Relaxed structures from a DFT study of S substituting for Al at the metastable form of the coincidence interface of Al-terminated θ-CuAl2(001) with N-terminated WC-type TaN(0001)

They can include metastable forms and reference structures, such as a clean host or a free molecule. Learned potentials proposed many of the starting structures, and made any amorphous part.

A periodic cell (Al69Cu35N60STa45), relaxed in r2SCAN with the first 48 atoms held:
210
Lattice="6.0007 6.0007 0 -12.0015 6.0007 0 1.5466 -1.2578 23.6513" pbc="T T T"
Al -7.892 7.924 0.047
Al -6.105 5.568 0.12
Cu -2.652 1.959 0.206
Cu -4.352 3.866 0.343
Cu -5.018 10.538 0.312
Cu 1.978 3.51 0.372
Ta -8.828 6.54 19.531
Ta 0.406 1.334 19.592
Ta -2.414 2.139 19.618
Ta -5.202 2.934 19.637
Ta 2.379 3.336 19.554
Ta -8.042 3.743 19.617
Ta -0.398 4.147 19.63
Ta 4.409 5.306 19.619
Ta -6.038 5.78 19.596
Ta 1.585 6.112 19.632
Ta -4.007 7.711 19.58
Ta -6.847 8.548 19.637
Ta -4.772 10.523 19.595
Ta -3.206 4.921 19.688
Ta -1.187 6.921 19.667
N 3.502 2.132 20.94
N -4.922 4.561 20.943
N -5.625 7.399 20.919
N 1.612 0.13 20.959
N -1.195 0.928 21.035
N -3.982 1.686 20.997
N 0.813 2.938 20.982
N -1.954 3.702 20.976
N 5.672 4.163 21.024
N 2.797 4.888 21.023
N -7.68 5.395 20.961
N 0.007 5.747 20.972
N -2.795 6.582 20.977
N -3.623 9.255 21.001
N -0.79 8.56 21.191
Al 0.096 -0.261 22.008
Al -0.747 2.615 22.022
Al -6.528 4.344 21.976
Al 3.145 6.457 22.017
Al -2.45 8.074 22.05
Al -5.279 8.895 21.996
Al 3.174 0.556 22.096
Al 2.391 3.307 22.133
Cu -4.434 6.116 22.146
Al 0.831 8.003 22.429
Cu -2.296 4.646 22.769
Al 0.194 5.395 22.819
Cu -0.272 2.595 0.223
Cu 0.585 7.706 0.608
Cu 4.334 4.415 0.681
Cu -1.976 4.697 0.66
Cu -8.534 5.203 0.703
Cu -5.394 8.002 0.728
Al -10.394 6.843 1.016
Al 2.286 5.922 1.385
Al -3.276 8.968 1.645
Al -3.917 6.075 1.691
Al -1.096 0.751 1.822
Al -1.307 6.984 2.033
Al 0.137 4.284 2.101
Al -5.957 3.839 2.237
Al -3.114 2.775 2.314
Al -7.166 6.752 2.296
Al -8.908 8.762 2.401
Al -5.978 9.918 2.412
Cu 0.808 1.954 3.046
Cu -8.112 4.646 3.121
Cu -2.144 4.889 3.113
Cu 0.826 7.65 3.145
Cu 3.898 4.879 3.189
Cu -5.091 7.738 3.177
Al -9.242 6.746 4.243
Al -1.189 2.797 4.32
Al 2.857 6.802 4.35
Al 5.923 5.82 4.373
Al -3.104 6.856 4.391
Al -4.144 9.823 4.385
Al -4.252 3.846 4.463
Al 1.763 3.895 4.527
Al -6.088 5.702 4.492
Al -0.13 5.78 4.513
Al -7.245 8.68 4.501
Al -1.187 8.707 4.48
Cu -8.178 4.81 5.529
Cu -2.186 4.837 5.51
Cu -5.13 7.81 5.564
Cu 0.806 1.799 5.657
Cu 3.864 4.819 5.675
Cu 0.85 7.777 5.672
Al -1.415 1.044 6.471
Al -10.168 5.778 6.646
Al 2.926 2.701 6.721
Al -3.192 2.965 6.717
Al -0.206 3.888 6.707
Al -4.205 5.761 6.719
Al -6.168 9.797 6.698
Al -6.181 3.844 6.786
Al 1.827 5.69 6.811
Al -7.167 6.845 6.778
Al -1.214 6.826 6.822
Al -3.12 8.789 6.791
Cu -8.256 4.826 7.982
Cu -2.123 4.797 8.02
Cu -5.117 7.858 8.006
Al 0.519 1.777 8.233
Al 1 7.819 8.278
Al 4.138 5.304 8.457
Cu -4.356 4.115 8.769
Al -4.946 10.437 8.868
Cu -2.399 2.134 8.954
Al -8.826 6.911 9.039
Al -6.165 5.797 9.1
Al -3.321 6.574 9.126
Cu -6.761 3.208 9.218
Al 2.32 3.475 9.182
Cu -7.074 8.844 9.17
Cu -0.233 3.936 9.299
Cu -0.821 6.543 9.329
Cu 1.896 5.922 9.358
Cu -3.222 9.013 9.377
S -0.044 0.186 9.808
Al 1.984 1.645 11.326
Al -0.95 2.573 11.291
Al 4.069 3.71 11.327
Al 1.181 4.532 11.315
Al -9.25 4.93 11.264
Al -1.578 5.252 11.273
Al 3.151 6.657 11.321
Al -7.204 6.939 11.266
Al 0.475 7.302 11.272
Al -2.28 8.031 11.277
Al -5.219 8.992 11.256
Al -6.338 4.138 11.352
Al -4.415 6.052 11.37
N 0.799 2.888 12.303
N 2.83 4.905 12.318
N -7.615 5.308 12.316
N -5.583 7.345 12.296
N -8.393 8.108 12.349
N -1.297 1.015 12.39
N -1.96 3.769 12.416
N -4.858 4.575 12.433
N 0.011 5.713 12.394
N -10.322 6.114 12.407
N -2.777 6.51 12.37
N 1.954 7.681 12.42
N -0.776 8.503 12.367
N -3.584 9.306 12.369
N -6.398 10.057 12.398
Ta 0.378 1.306 13.759
Ta -2.435 2.157 13.798
Ta -5.189 2.927 13.803
Ta 2.401 3.317 13.808
Ta -0.396 4.121 13.835
Ta -3.204 4.913 13.803
Ta 4.415 5.341 13.762
Ta -6.011 5.733 13.828
Ta 1.602 6.114 13.837
Ta -8.796 6.518 13.821
Ta -1.193 6.917 13.845
Ta -3.995 7.731 13.819
Ta -6.796 8.522 13.82
Ta -2.006 9.719 13.821
Ta -4.815 10.538 13.776
N 1.588 0.126 15.232
N -1.214 0.933 15.231
N 0.792 2.915 15.242
N 5.595 4.133 15.236
N 2.808 4.928 15.245
N -4.015 1.729 15.265
N 3.591 2.135 15.25
N -2.008 3.738 15.265
N -4.807 4.531 15.259
N -7.607 5.317 15.259
N -0.007 5.731 15.279
N -2.803 6.524 15.269
N -5.598 7.333 15.259
N -0.801 8.528 15.268
N -3.606 9.329 15.253
Ta 0.389 1.326 16.684
Ta -2.407 2.129 16.713
Ta -5.205 2.928 16.726
Ta 2.394 3.33 16.688
Ta -8.001 3.721 16.713
Ta -0.406 4.127 16.721
Ta -3.204 4.926 16.732
Ta 4.398 5.331 16.695
Ta -6.003 5.728 16.711
Ta 1.598 6.129 16.722
Ta -8.808 6.526 16.686
Ta -1.201 6.926 16.737
Ta -4 7.722 16.709
Ta -6.805 8.532 16.705
Ta -4.806 10.526 16.692
N 1.579 0.132 18.11
N -1.209 0.928 18.13
N 3.588 2.14 18.11
N 0.787 2.926 18.119
N 5.594 4.134 18.137
N 2.803 4.936 18.132
N -7.614 5.331 18.125
N -5.623 7.346 18.126
N -3.606 9.329 18.129
N -4.011 1.736 18.157
N -2.015 3.735 18.163
N -4.811 4.535 18.165
N -0.008 5.737 18.16
N -2.798 6.516 18.165
N -0.806 8.536 18.163

A periodic cell (Al69Cu35N60STa45), relaxed in r2SCAN with the first 48 atoms held:
210
Lattice="6.0007 6.0007 0 -12.0015 6.0007 0 1.5466 -1.2578 23.6513" pbc="T T T"
Al -7.892 7.924 0.047
Al -6.105 5.568 0.12
Cu -2.652 1.959 0.206
Cu -4.352 3.866 0.343
Cu -5.018 10.538 0.312
Cu 1.978 3.51 0.372
Ta -8.828 6.54 19.531
Ta 0.406 1.334 19.592
Ta -2.414 2.139 19.618
Ta -5.202 2.934 19.637
Ta 2.379 3.336 19.554
Ta -8.042 3.743 19.617
Ta -0.398 4.147 19.63
Ta 4.409 5.306 19.619
Ta -6.038 5.78 19.596
Ta 1.585 6.112 19.632
Ta -4.007 7.711 19.58
Ta -6.847 8.548 19.637
Ta -4.772 10.523 19.595
Ta -3.206 4.921 19.688
Ta -1.187 6.921 19.667
N 3.502 2.132 20.94
N -4.922 4.561 20.943
N -5.625 7.399 20.919
N 1.612 0.13 20.959
N -1.195 0.928 21.035
N -3.982 1.686 20.997
N 0.813 2.938 20.982
N -1.954 3.702 20.976
N 5.672 4.163 21.024
N 2.797 4.888 21.023
N -7.68 5.395 20.961
N 0.007 5.747 20.972
N -2.795 6.582 20.977
N -3.623 9.255 21.001
N -0.79 8.56 21.191
Al 0.096 -0.261 22.008
Al -0.747 2.615 22.022
Al -6.528 4.344 21.976
Al 3.145 6.457 22.017
Al -2.45 8.074 22.05
Al -5.279 8.895 21.996
Al 3.174 0.556 22.096
Al 2.391 3.307 22.133
Cu -4.434 6.116 22.146
Al 0.831 8.003 22.429
Cu -2.296 4.646 22.769
Al 0.194 5.395 22.819
Cu -0.254 2.576 0.236
Cu 0.564 7.701 0.608
Cu 4.313 4.384 0.664
Cu -1.974 4.66 0.666
Cu -8.526 5.105 0.681
Cu -5.392 7.944 0.73
Al -10.349 6.807 0.981
Al 2.259 5.909 1.321
Al -3.292 8.88 1.65
Al -1.084 0.671 1.713
Al -3.921 6.013 1.701
Al -1.319 6.875 2.033
Al 0.112 4.225 2.136
Al -5.963 3.75 2.233
Al -3.167 2.676 2.332
Al -7.216 6.669 2.289
Al -8.924 8.687 2.397
Al -6.038 9.784 2.376
Cu 0.766 1.871 2.984
Cu -8.141 4.543 3.097
Cu -2.196 4.781 3.129
Cu 3.854 4.838 3.111
Cu 0.795 7.518 3.161
Cu -5.129 7.625 3.178
Al -9.308 6.632 4.203
Al -1.23 2.665 4.335
Al 5.889 5.732 4.28
Al -3.146 6.73 4.407
Al 2.837 6.711 4.418
Al -4.216 9.733 4.351
Al -4.306 3.658 4.52
Al 1.68 3.807 4.459
Al -6.135 5.562 4.472
Al -0.212 5.666 4.519
Al -7.293 8.534 4.513
Al -1.243 8.588 4.454
Cu 3.792 4.625 5.522
Cu -8.26 4.705 5.498
Cu -2.251 4.656 5.548
Cu 0.746 1.689 5.572
Cu -5.21 7.704 5.553
Cu 0.763 7.616 5.699
Al -1.213 0.569 6.58
Al 2.796 2.544 6.62
Al -0.101 3.812 6.637
Al -4.317 5.617 6.649
Al -10.285 5.696 6.636
Al -3.117 2.58 6.708
Al -3.226 8.68 6.683
Al -6.316 3.722 6.754
Al -1.352 6.629 6.84
Al -7.244 6.701 6.763
Al -6.357 9.713 6.83
Al 1.984 5.56 6.905
Cu -2.182 4.476 8.038
Cu -8.399 4.696 7.963
Cu -5.218 7.755 8
Al 0.767 7.626 8.228
Al -0.827 2.202 8.576
Cu -4.525 3.953 8.552
Al 2.293 3.518 8.962
Al 4.399 5.344 9.005
Al -4.886 10.35 8.963
Al -6.238 5.704 9.115
Al -3.523 6.237 9.102
Al -8.875 6.773 9.062
Cu -3.181 8.63 9.155
Cu -7.166 8.706 9.218
Cu -3.037 2.126 9.332
Cu -6.814 3.245 9.264
Cu -0.119 4.494 9.258
Cu -1.171 6.73 9.346
Cu 1.915 5.873 9.403
S 0.993 1.517 9.759
Al 0.497 7.334 11.224
Al -5.191 8.95 11.223
Al 0.076 -0.231 11.266
Al -0.819 2.665 11.319
Al 4.007 3.687 11.318
Al -9.243 4.997 11.259
Al -1.583 5.306 11.303
Al 3.187 6.612 11.328
Al -7.288 6.997 11.28
Al -2.298 8.073 11.274
Al -6.349 4.163 11.381
Al 1.181 4.541 11.382
Al -4.437 6.081 11.412
N -1.169 0.965 12.27
N 2.84 4.929 12.342
N -7.618 5.335 12.335
N -5.594 7.362 12.308
N -3.572 9.324 12.319
N -6.382 10.15 12.334
N 0.74 3.023 12.432
N -1.953 3.784 12.404
N -4.859 4.587 12.442
N 0.012 5.77 12.396
N -10.405 6.061 12.409
N -2.787 6.537 12.374
N 1.985 7.689 12.418
N -8.337 8.153 12.413
N -0.77 8.526 12.369
Ta 0.418 1.355 13.762
Ta -2.412 2.168 13.782
Ta -5.178 2.941 13.802
Ta 2.403 3.323 13.783
Ta -8.003 3.739 13.82
Ta -3.203 4.928 13.805
Ta 4.412 5.352 13.808
Ta -6.017 5.754 13.835
Ta 1.612 6.142 13.844
Ta -8.821 6.553 13.775
Ta -1.19 6.945 13.844
Ta -3.991 7.745 13.819
Ta -6.786 8.547 13.818
Ta -4.796 10.531 13.819
Ta -0.4 4.16 13.853
N 1.593 0.141 15.233
N -1.201 0.952 15.237
N 3.599 2.145 15.235
N 0.798 2.941 15.244
N -4 1.748 15.259
N -2.012 3.745 15.265
N 5.594 4.151 15.256
N -4.805 4.544 15.26
N 2.808 4.94 15.251
N -7.613 5.339 15.255
N -0.001 5.759 15.289
N -2.802 6.538 15.268
N -5.599 7.347 15.261
N -0.795 8.545 15.268
N -3.596 9.337 15.257
Ta 0.393 1.338 16.685
Ta -2.401 2.139 16.711
Ta -5.201 2.939 16.726
Ta 2.398 3.341 16.686
Ta -7.997 3.732 16.712
Ta -0.405 4.14 16.725
Ta -3.203 4.935 16.732
Ta 4.401 5.343 16.703
Ta -6.003 5.737 16.711
Ta 1.602 6.141 16.725
Ta -8.806 6.536 16.677
Ta -1.199 6.938 16.738
Ta -3.999 7.731 16.71
Ta -6.803 8.542 16.706
Ta -4.803 10.536 16.701
N 1.581 0.139 18.11
N -1.207 0.936 18.132
N 3.589 2.144 18.108
N 0.789 2.933 18.12
N 5.595 4.139 18.141
N 2.804 4.941 18.134
N -7.614 5.337 18.124
N -5.623 7.351 18.126
N -3.604 9.334 18.13
N -4.008 1.743 18.157
N -2.014 3.74 18.164
N -4.809 4.54 18.165
N -0.007 5.744 18.162
N -2.797 6.521 18.165
N -0.804 8.542 18.163

A periodic cell (Al70Cu35N60Ta45), relaxed in r2SCAN with the first 48 atoms held:
210
Lattice="6.0007 6.0007 0 -12.0015 6.0007 0 1.5466 -1.2578 23.6513" pbc="T T T"
Al -7.892 7.924 0.047
Al -6.105 5.568 0.12
Cu -2.652 1.959 0.206
Cu -4.352 3.866 0.343
Cu -5.018 10.538 0.312
Cu 1.978 3.51 0.372
Ta -8.828 6.54 19.531
Ta 0.406 1.334 19.592
Ta -2.414 2.139 19.618
Ta -5.202 2.934 19.637
Ta 2.379 3.336 19.554
Ta -8.042 3.743 19.617
Ta -0.398 4.147 19.63
Ta 4.409 5.306 19.619
Ta -6.038 5.78 19.596
Ta 1.585 6.112 19.632
Ta -4.007 7.711 19.58
Ta -6.847 8.548 19.637
Ta -4.772 10.523 19.595
Ta -3.206 4.921 19.688
Ta -1.187 6.921 19.667
N 3.502 2.132 20.94
N -4.922 4.561 20.943
N -5.625 7.399 20.919
N 1.612 0.13 20.959
N -1.195 0.928 21.035
N -3.982 1.686 20.997
N 0.813 2.938 20.982
N -1.954 3.702 20.976
N 5.672 4.163 21.024
N 2.797 4.888 21.023
N -7.68 5.395 20.961
N 0.007 5.747 20.972
N -2.795 6.582 20.977
N -3.623 9.255 21.001
N -0.79 8.56 21.191
Al 0.096 -0.261 22.008
Al -0.747 2.615 22.022
Al -6.528 4.344 21.976
Al 3.145 6.457 22.017
Al -2.45 8.074 22.05
Al -5.279 8.895 21.996
Al 3.174 0.556 22.096
Al 2.391 3.307 22.133
Cu -4.434 6.116 22.146
Al 0.831 8.003 22.429
Cu -2.296 4.646 22.769
Al 0.194 5.395 22.819
Cu -0.265 2.598 0.239
Cu 0.573 7.703 0.594
Cu 4.332 4.39 0.68
Cu -1.974 4.685 0.659
Cu -8.52 5.15 0.7
Cu -5.393 7.98 0.736
Al -10.355 6.826 1.006
Al 2.287 5.924 1.37
Al -1.06 0.69 1.732
Al -3.919 6.05 1.7
Al -3.282 8.93 1.663
Al -1.303 6.949 2.029
Al 0.145 4.286 2.115
Al -5.991 3.801 2.21
Al -3.095 2.737 2.321
Al -7.183 6.731 2.297
Al -8.902 8.739 2.404
Al -5.982 9.875 2.408
Cu 0.792 1.926 3.008
Cu -8.128 4.619 3.123
Cu -2.144 4.861 3.108
Cu 0.832 7.605 3.122
Cu 3.902 4.872 3.155
Cu -5.102 7.696 3.188
Al -9.258 6.717 4.248
Al -1.18 2.749 4.343
Al -4.273 3.826 4.421
Al 5.914 5.775 4.378
Al -3.106 6.825 4.391
Al 2.877 6.778 4.38
Al -4.165 9.791 4.394
Al 1.749 3.872 4.498
Al -6.119 5.675 4.5
Al -0.121 5.726 4.525
Al -7.25 8.645 4.527
Al -1.193 8.677 4.466
Cu -8.207 4.785 5.53
Cu -2.169 4.78 5.498
Cu 0.795 1.748 5.577
Cu 3.87 4.77 5.601
Cu 0.835 7.72 5.64
Cu -5.158 7.787 5.579
Al -3.094 2.764 6.531
Al 2.868 2.635 6.634
Al -1.222 0.8 6.706
Al -4.211 5.729 6.664
Al -10.214 5.796 6.7
Al -0.124 3.693 6.804
Al -6.215 3.806 6.752
Al -7.197 6.816 6.812
Al -1.252 6.791 6.797
Al -3.163 8.778 6.751
Al -6.245 9.798 6.823
Al 1.937 5.58 6.861
Cu -2.086 4.721 7.951
Cu -8.256 4.791 7.982
Cu -5.135 7.839 8.025
Al 0.963 7.732 8.197
Cu -4.379 4.062 8.517
Al 0.456 1.395 8.848
Al -2.182 2.269 8.916
Al 2.276 3.452 9.013
Al 4.324 5.344 8.996
Al -4.911 10.578 8.983
Al -6.166 5.78 9.123
Al -3.378 6.449 9.113
Al -8.906 6.869 9.098
Cu -6.705 3.211 9.227
Cu -7.066 8.804 9.227
Cu -0.22 3.895 9.337
Cu -0.92 6.555 9.304
Cu -3.189 8.908 9.267
Cu 1.773 5.831 9.352
Cu -3.874 2.887 10.533
Al -5.198 8.949 11.207
Al 0.046 -0.207 11.268
Al 3.982 3.659 11.314
Al 1.173 4.476 11.344
Al -9.257 4.999 11.252
Al -1.592 5.249 11.273
Al 3.164 6.546 11.269
Al -7.272 6.984 11.286
Al 0.405 7.251 11.258
Al -2.305 8.039 11.265
Al -0.802 2.61 11.352
Al -6.356 4.141 11.366
Al -4.436 6.067 11.386
N -1.21 0.947 12.288
N 5.607 4.145 12.321
N 2.818 4.907 12.338
N -7.626 5.318 12.319
N -5.591 7.351 12.307
N -3.589 9.315 12.336
N 0.746 2.982 12.444
N -1.971 3.757 12.415
N -4.858 4.573 12.434
N -0.002 5.721 12.403
N -10.418 6.066 12.395
N -2.788 6.513 12.374
N 1.98 7.699 12.363
N -8.338 8.136 12.416
N -0.79 8.506 12.371
Ta 0.41 1.338 13.772
Ta -2.423 2.15 13.789
Ta -5.195 2.93 13.806
Ta 2.398 3.308 13.786
Ta -8.014 3.727 13.815
Ta -3.209 4.916 13.81
Ta 4.398 5.34 13.804
Ta -6.024 5.742 13.829
Ta 1.601 6.127 13.826
Ta -8.826 6.543 13.771
Ta -1.201 6.926 13.846
Ta -3.999 7.733 13.816
Ta -6.79 8.539 13.815
Ta -4.805 10.524 13.81
Ta -0.406 4.138 13.855
N 1.588 0.131 15.232
N -1.209 0.94 15.238
N 3.595 2.135 15.234
N 0.793 2.929 15.248
N 2.798 4.932 15.246
N -7.619 5.329 15.249
N -4.01 1.736 15.253
N -2.019 3.734 15.267
N 5.588 4.143 15.252
N -4.813 4.534 15.258
N -0.005 5.744 15.283
N -2.808 6.527 15.269
N -5.604 7.337 15.257
N -0.805 8.534 15.264
N -3.603 9.329 15.253
Ta 0.388 1.33 16.688
Ta -2.407 2.131 16.712
Ta -5.207 2.932 16.725
Ta 2.394 3.333 16.686
Ta -8.002 3.726 16.71
Ta -0.409 4.132 16.726
Ta -3.208 4.928 16.734
Ta 4.396 5.336 16.702
Ta -6.008 5.731 16.709
Ta 1.597 6.134 16.721
Ta -8.809 6.53 16.675
Ta -1.203 6.931 16.738
Ta -4.003 7.724 16.709
Ta -6.806 8.536 16.704
Ta -4.807 10.529 16.698
N 1.58 0.135 18.11
N -1.21 0.931 18.132
N 3.587 2.14 18.107
N 0.787 2.929 18.12
N 5.593 4.135 18.139
N 2.801 4.938 18.133
N -7.616 5.334 18.122
N -5.625 7.348 18.125
N -3.606 9.33 18.129
N -4.012 1.739 18.156
N -2.017 3.736 18.164
N -4.813 4.536 18.164
N -0.009 5.74 18.161
N -2.8 6.517 18.165
N -0.807 8.539 18.161

A periodic cell (Al69Cu35N60STa45), relaxed in r2SCAN with the first 48 atoms held:
210
Lattice="6.0007 6.0007 0 -12.0015 6.0007 0 1.5466 -1.2578 23.6513" pbc="T T T"
Al -7.892 7.924 0.047
Al -6.105 5.568 0.12
Cu -2.652 1.959 0.206
Cu -4.352 3.866 0.343
Cu -5.018 10.538 0.312
Cu 1.978 3.51 0.372
Ta -8.828 6.54 19.531
Ta 0.406 1.334 19.592
Ta -2.414 2.139 19.618
Ta -5.202 2.934 19.637
Ta 2.379 3.336 19.554
Ta -8.042 3.743 19.617
Ta -0.398 4.147 19.63
Ta 4.409 5.306 19.619
Ta -6.038 5.78 19.596
Ta 1.585 6.112 19.632
Ta -4.007 7.711 19.58
Ta -6.847 8.548 19.637
Ta -4.772 10.523 19.595
Ta -3.206 4.921 19.688
Ta -1.187 6.921 19.667
N 3.502 2.132 20.94
N -4.922 4.561 20.943
N -5.625 7.399 20.919
N 1.612 0.13 20.959
N -1.195 0.928 21.035
N -3.982 1.686 20.997
N 0.813 2.938 20.982
N -1.954 3.702 20.976
N 5.672 4.163 21.024
N 2.797 4.888 21.023
N -7.68 5.395 20.961
N 0.007 5.747 20.972
N -2.795 6.582 20.977
N -3.623 9.255 21.001
N -0.79 8.56 21.191
Al 0.096 -0.261 22.008
Al -0.747 2.615 22.022
Al -6.528 4.344 21.976
Al 3.145 6.457 22.017
Al -2.45 8.074 22.05
Al -5.279 8.895 21.996
Al 3.174 0.556 22.096
Al 2.391 3.307 22.133
Cu -4.434 6.116 22.146
Al 0.831 8.003 22.429
Cu -2.296 4.646 22.769
Al 0.194 5.395 22.819
Cu -0.276 2.637 0.245
Cu 0.565 7.711 0.608
Cu 4.326 4.41 0.66
Cu -2.002 4.716 0.669
Cu -8.525 5.17 0.689
Cu -5.407 8.001 0.727
Al -10.357 6.841 1.002
Al 2.284 5.948 1.347
Al -3.301 8.955 1.638
Al -1.068 0.72 1.717
Al -3.944 6.068 1.717
Al -1.337 6.995 2.044
Al 0.103 4.378 2.089
Al -5.963 3.849 2.247
Al -3.113 2.772 2.32
Al -7.185 6.751 2.285
Al -8.89 8.776 2.377
Al -5.993 9.929 2.396
Cu 0.775 2.018 2.964
Cu -8.146 4.643 3.102
Cu -2.169 4.906 3.148
Cu 3.871 4.931 3.129
Cu -5.116 7.741 3.183
Cu 0.8 7.655 3.158
Al -9.249 6.78 4.208
Al 5.876 5.852 4.348
Al -1.232 2.825 4.36
Al 1.728 3.996 4.437
Al -3.151 6.856 4.433
Al 2.854 6.862 4.404
Al -4.191 9.835 4.38
Al -4.256 3.836 4.476
Al -6.106 5.7 4.473
Al -7.274 8.714 4.476
Al -1.227 8.713 4.471
Al -0.176 5.798 4.57
Cu 0.755 1.857 5.482
Cu -8.24 4.828 5.495
Cu -2.211 4.838 5.566
Cu 3.822 4.851 5.584
Cu -5.19 7.83 5.585
Cu 0.801 7.797 5.698
Al 2.75 2.731 6.549
Al -10.233 5.965 6.649
Al -7.3 6.868 6.643
Al -6.088 10.011 6.551
Al -1.272 0.929 6.658
Al -3.137 2.868 6.703
Al -4.283 5.763 6.73
Al -0.184 3.741 6.836
Al -6.263 3.861 6.762
Al -1.311 6.865 6.838
Al -3.203 8.859 6.818
Al 1.894 5.729 6.858
Cu -8.309 4.918 7.95
Cu -2.17 4.809 8.037
Cu -5.269 8.014 8.016
Al 0.901 7.868 8.256
Cu -7.605 9.096 8.265
Cu -4.384 4.119 8.775
Cu -2.335 2.046 8.934
Al -5.032 10.759 8.866
Al 0.218 1.491 8.97
Al 4.16 5.468 8.987
Al -6.198 5.7 8.987
Al -9.032 6.945 9.004
Al 2.1 3.56 9.061
Al -3.402 6.654 9.109
Cu -6.879 3.295 9.243
Cu -0.331 3.984 9.353
Cu 1.688 5.971 9.373
Cu -0.932 6.632 9.351
Cu -3.367 9.122 9.367
S -6.738 7.798 9.888
Al -9.127 4.958 11.223
Al 5.944 5.759 11.221
Al -2.279 8.035 11.247
Al 2.019 1.73 11.312
Al -0.882 2.586 11.288
Al 3.944 3.678 11.271
Al 1.176 4.532 11.336
Al -1.563 5.243 11.292
Al 3.123 6.58 11.29
Al 0.475 7.28 11.293
Al -5.134 8.844 11.309
Al -6.371 4.158 11.414
Al -4.421 6.093 11.437
N -6.39 10.099 12.237
N -1.218 0.928 12.313
N -10.416 6.1 12.298
N 3.532 2.186 12.415
N 0.794 2.908 12.361
N -1.945 3.738 12.422
N -4.839 4.563 12.424
N 2.806 4.918 12.373
N -7.619 5.255 12.373
N 0.012 5.707 12.413
N -2.752 6.497 12.368
N -5.486 7.334 12.439
N 1.984 7.663 12.414
N -0.76 8.484 12.357
N -3.57 9.316 12.374
Ta 0.389 1.316 13.807
Ta -2.42 2.137 13.789
Ta -5.176 2.923 13.801
Ta 2.397 3.323 13.832
Ta -3.195 4.899 13.807
Ta 4.4 5.322 13.803
Ta -6.017 5.747 13.802
Ta -8.787 6.525 13.757
Ta -1.183 6.911 13.849
Ta -3.968 7.724 13.848
Ta -6.799 8.505 13.758
Ta -1.997 9.713 13.823
Ta -4.799 10.521 13.789
Ta -0.395 4.115 13.851
Ta 1.605 6.115 13.851
N 1.597 0.122 15.226
N -1.211 0.926 15.245
N 3.602 2.125 15.227
N 5.598 4.12 15.23
N -7.609 5.324 15.241
N -5.598 7.334 15.249
N -4.002 1.728 15.264
N 0.791 2.914 15.263
N -2.007 3.723 15.266
N -4.803 4.528 15.259
N 2.808 4.929 15.264
N -0.003 5.728 15.291
N -2.793 6.512 15.279
N -0.79 8.524 15.271
N -3.605 9.335 15.261
Ta 0.393 1.321 16.695
Ta -2.403 2.125 16.716
Ta -5.202 2.928 16.724
Ta 2.398 3.325 16.697
Ta -7.997 3.722 16.711
Ta -0.405 4.124 16.729
Ta -3.203 4.923 16.733
Ta 4.403 5.325 16.705
Ta -6.002 5.727 16.702
Ta 1.601 6.128 16.73
Ta -8.804 6.523 16.671
Ta -1.198 6.925 16.74
Ta -3.998 7.72 16.713
Ta -6.801 8.528 16.691
Ta -4.804 10.523 16.691
N 1.583 0.13 18.109
N -1.208 0.926 18.134
N 3.592 2.136 18.106
N 0.788 2.925 18.124
N 5.595 4.129 18.136
N 2.805 4.934 18.136
N -7.613 5.332 18.121
N -5.624 7.345 18.123
N -3.604 9.329 18.13
N -4.01 1.736 18.159
N -2.014 3.732 18.165
N -4.811 4.534 18.165
N -0.007 5.736 18.163
N -2.797 6.513 18.168
N -0.804 8.536 18.163
